Relaxed structures: I4/mmm In(101) on Cmcm Hf3AlN(010)

6 cells of In(101) on 2 of Hf3AlN(010), with [11-1] along [100]; the film is strained by +2.7% and −0.9% in the plane and −1.3% along its normal. The learned potential PET-MAD placed the film on the substrate, for up to three pairs of terminations. DFT then relaxed up to 6 Å on each side of the interface, with the rest of the substrate held and the rest of the film rigid, and the same atoms of each slab alone.

The interface (Al12Hf36In30N12), relaxed in r2SCAN+rVV10:
90
Lattice="3.2948 0 0 0 17.6681 0 0 0 43.2" pbc="T T F"
Al 3.294 6.622 7.397
Al 3.294 15.456 7.397
Al 1.644 2.212 7.644
Al 1.644 11.046 7.644
Hf 1.645 4.839 8.921
Hf 1.644 8.41 8.918
Hf 1.645 13.673 8.921
Hf 1.644 17.244 8.918
Hf 3.293 2.208 9.92
Hf 3.293 11.042 9.92
N 3.291 4.433 10.355
N 3.293 8.813 10.351
N 3.291 13.267 10.355
N 3.293 17.647 10.351
Hf 0.001 6.625 10.891
Hf 0.001 15.459 10.891
Hf 1.646 0.361 11.831
Hf 1.646 4.058 11.832
Hf 1.646 9.195 11.831
Hf 1.646 12.892 11.832
Al 0 2.208 13.248
Al 1.647 6.625 13.177
Al 0 11.043 13.248
Al 1.647 15.46 13.177
Hf 0 4.789 14.588
Hf 0 8.462 14.588
Hf 0 13.623 14.588
Hf 0 17.296 14.588
Hf 1.647 2.208 15.552
Hf 1.647 11.043 15.552
N 1.647 0 16.044
N 1.647 4.417 16.044
N 1.647 8.834 16.044
N 1.647 13.251 16.044
Hf 1.647 6.625 16.537
Hf 1.647 15.46 16.537
Hf 0 0.372 17.5
Hf 0 4.045 17.5
Hf 0 9.206 17.5
Hf 0 12.879 17.5
Al 3.294 6.625 18.822
Al 0 15.458 18.822
Al 1.646 2.208 18.857
Al 1.649 11.042 18.857
Hf 1.645 4.845 20.285
Hf 1.648 8.402 20.286
Hf 1.649 13.68 20.285
Hf 1.647 17.236 20.286
Hf 3.29 2.206 21.083
Hf 0.004 11.04 21.083
N 3.293 0.02 21.724
N 3.291 4.391 21.723
N 0.001 8.855 21.724
N 0.004 13.226 21.724
Hf 3.292 6.623 22.35
Hf 0.002 15.457 22.351
Hf 1.643 0.561 23.092
Hf 1.641 3.849 23.09
Hf 1.651 9.395 23.092
Hf 1.653 12.683 23.091
In 3.281 2.205 25.104
In 0.013 11.038 25.106
In 3.289 5.208 25.266
In 3.263 8.031 25.272
In 0.004 14.042 25.269
In 0.031 16.865 25.273
In 1.466 5.089 27.874
In 1.713 8.174 27.871
In 1.815 13.923 27.875
In 1.583 17.013 27.87
In 2.912 2.2 27.997
In 0.382 11.03 27.998
In 0.808 0.958 30.57
In 2.455 3.902 30.57
In 0.808 6.847 30.57
In 2.455 9.792 30.57
In 0.808 12.736 30.57
In 2.455 15.681 30.57
In 0.83 2.92 33.16
In 2.478 5.865 33.16
In 0.83 8.809 33.16
In 2.478 11.754 33.16
In 0.83 14.699 33.16
In 2.478 17.643 33.16
In 2.497 1.942 35.846
In 0.849 4.887 35.846
In 2.497 7.832 35.846
In 0.849 10.776 35.846
In 2.497 13.721 35.846
In 0.849 16.666 35.846

The strained slab of I4/mmm In(101) alone (In30), relaxed in r2SCAN+rVV10:
30
Lattice="3.2948 0 0 0 17.6681 0 0 0 24" pbc="T T F"
In 2.455 0.074 6.744
In 0.797 3.021 6.74
In 2.445 5.969 6.737
In 0.8 8.912 6.74
In 2.443 11.856 6.74
In 0.791 14.801 6.748
In 2.447 2.001 9.408
In 0.791 4.942 9.409
In 2.448 7.883 9.409
In 0.8 10.825 9.407
In 2.439 13.773 9.412
In 0.809 16.725 9.413
In 0.804 0.995 11.987
In 2.452 3.94 11.987
In 0.804 6.885 11.987
In 2.452 9.829 11.987
In 0.804 12.774 11.987
In 2.452 15.719 11.987
In 2.474 0.013 14.576
In 0.826 2.958 14.576
In 2.474 5.902 14.576
In 0.826 8.847 14.576
In 2.474 11.792 14.576
In 0.826 14.736 14.576
In 2.493 1.98 17.263
In 0.846 4.925 17.263
In 2.493 7.869 17.263
In 0.846 10.814 17.263
In 2.493 13.759 17.263
In 0.846 16.703 17.263

The interface (Al12Hf36In30N12), relaxed in r2SCAN+rVV10:
90
Lattice="3.2948 0 0 0 17.6681 0 0 0 43.2" pbc="T T F"
Al 0.001 6.627 7.055
Al 0.001 15.461 7.055
Hf 1.644 4.839 8.592
Hf 1.645 8.414 8.592
Hf 1.644 13.673 8.592
Hf 1.645 17.248 8.592
Hf 3.291 2.208 9.581
Hf 3.291 11.042 9.581
N 3.292 4.44 10.038
N 3.293 8.807 10.041
N 3.292 13.274 10.038
N 3.293 17.641 10.041
Hf 0.001 6.624 10.552
Hf 0.001 15.458 10.552
Hf 1.646 0.366 11.491
Hf 1.647 4.05 11.488
Hf 1.646 9.2 11.491
Hf 1.647 12.884 11.488
Al 1.647 6.625 12.843
Al 1.647 15.46 12.843
Al 0 2.208 12.914
Al 0 11.043 12.914
Hf 0 4.789 14.254
Hf 0 8.462 14.254
Hf 0 13.623 14.254
Hf 0 17.296 14.254
Hf 1.647 2.208 15.217
Hf 1.647 11.043 15.217
N 1.647 0 15.71
N 1.647 4.417 15.71
N 1.647 8.834 15.71
N 1.647 13.251 15.71
Hf 1.647 6.625 16.202
Hf 1.647 15.46 16.202
Hf 0 0.372 17.165
Hf 0 4.045 17.165
Hf 0 9.206 17.165
Hf 0 12.879 17.165
Al 0.002 6.625 18.504
Al 3.292 15.459 18.504
Al 1.65 2.208 18.551
Al 1.645 11.042 18.551
Hf 1.654 4.791 19.921
Hf 1.647 8.456 19.917
Hf 1.641 13.625 19.921
Hf 1.647 17.29 19.916
Hf 0.006 2.219 20.822
Hf 3.288 11.053 20.821
N 0.002 0.02 21.392
N 0.012 4.402 21.393
N 3.292 8.855 21.393
N 3.283 13.236 21.393
Hf 0.008 6.625 21.84
Hf 3.286 15.458 21.84
Hf 1.652 0.501 22.795
Hf 1.665 3.967 22.813
Hf 1.642 9.336 22.796
Hf 1.629 12.8 22.812
In 1.666 6.787 24.348
In 1.629 15.621 24.348
Al 0.008 2.157 24.433
Al 3.286 10.991 24.435
In 0.023 4.665 25.555
In 3.27 13.499 25.555
In 1.645 0.358 26.008
In 1.645 9.191 26.009
In 3.177 2.096 28.098
In 0.1 10.93 28.094
In 0.683 5.023 28.413
In 2.61 13.86 28.414
In 2.504 7.801 28.512
In 0.788 16.639 28.512
In 0.82 0.947 31.052
In 2.468 3.891 31.052
In 0.82 6.836 31.052
In 2.468 9.781 31.052
In 0.82 12.725 31.052
In 2.468 15.67 31.052
In 0.842 2.909 33.641
In 2.49 5.854 33.641
In 0.842 8.798 33.641
In 2.49 11.743 33.641
In 0.842 14.688 33.641
In 2.49 17.632 33.641
In 2.509 1.931 36.327
In 0.862 4.876 36.327
In 2.509 7.821 36.327
In 0.862 10.765 36.327
In 2.509 13.71 36.327
In 0.862 16.655 36.327

The interface (Al12Hf36In30N12), relaxed in r2SCAN+rVV10:
90
Lattice="3.2948 0 0 0 17.6681 0 0 0 43.2" pbc="T T F"
Hf 0.001 4.98 7.473
Hf 0.001 8.271 7.476
Hf 0.001 13.814 7.473
Hf 0.001 17.105 7.476
Hf 1.648 2.208 8.287
Hf 1.648 11.043 8.287
N 1.647 4.468 8.837
N 1.648 8.783 8.841
N 1.647 13.302 8.837
N 1.648 17.617 8.841
Hf 1.651 6.625 9.472
Hf 1.651 15.459 9.472
Hf 0.002 0.398 10.287
Hf 0.001 4.019 10.282
Hf 0.002 9.232 10.287
Hf 0.001 12.852 10.282
Al 1.65 2.21 11.721
Al 0.004 6.624 11.719
Al 1.65 11.044 11.721
Al 0.004 15.458 11.719
Hf 1.647 4.789 13.057
Hf 1.647 8.462 13.057
Hf 1.647 13.623 13.057
Hf 1.647 17.296 13.057
Hf 0 2.208 14.021
Hf 0 11.043 14.021
N 0 0 14.513
N 0 4.417 14.513
N 0 8.834 14.513
N 0 13.251 14.513
Hf 0 6.625 15.006
Hf 0 15.46 15.006
Hf 1.647 0.372 15.969
Hf 1.647 4.045 15.969
Hf 1.647 9.206 15.969
Hf 1.647 12.879 15.969
Al 1.647 6.625 17.309
Al 1.647 15.46 17.309
Al 0 2.208 17.38
Al 0 11.043 17.38
Hf 0 4.777 18.721
Hf 3.292 8.475 18.718
Hf 0.001 13.61 18.716
Hf 0.004 17.311 18.719
Hf 1.652 2.211 19.675
Hf 1.645 11.043 19.668
N 1.655 0.007 20.189
N 1.649 4.413 20.191
N 1.643 8.843 20.19
N 1.649 13.243 20.185
Hf 1.643 6.629 20.618
Hf 1.654 15.458 20.612
Hf 0.012 0.42 21.641
Hf 0.005 3.997 21.644
Hf 3.286 9.264 21.639
Hf 0 12.826 21.636
Al 3.287 6.626 22.909
Al 0.011 15.446 22.904
Al 1.651 2.216 23.183
Al 1.653 11.054 23.191
In 1.658 4.756 24.334
In 1.625 8.512 24.312
In 1.646 13.597 24.346
In 1.667 17.346 24.285
In 3.208 2.236 25.762
In 0.164 10.982 25.796
In 1.66 6.668 26.617
In 1.777 15.648 26.633
In 0.062 13.243 27.674
In 0.193 4.32 27.901
In 0.382 0.322 28
In 2.333 9.224 28.002
In 0.513 2.253 30.489
In 2.16 5.197 30.489
In 0.513 8.142 30.489
In 2.16 11.087 30.489
In 0.513 14.031 30.489
In 2.16 16.976 30.489
In 2.183 1.27 33.078
In 0.535 4.215 33.078
In 2.183 7.16 33.078
In 0.535 10.104 33.078
In 2.183 13.049 33.078
In 0.535 15.994 33.078
In 0.554 0.293 35.765
In 2.202 3.237 35.765
In 0.554 6.182 35.765
In 2.202 9.127 35.765
In 0.554 12.072 35.765
In 2.202 15.016 35.765
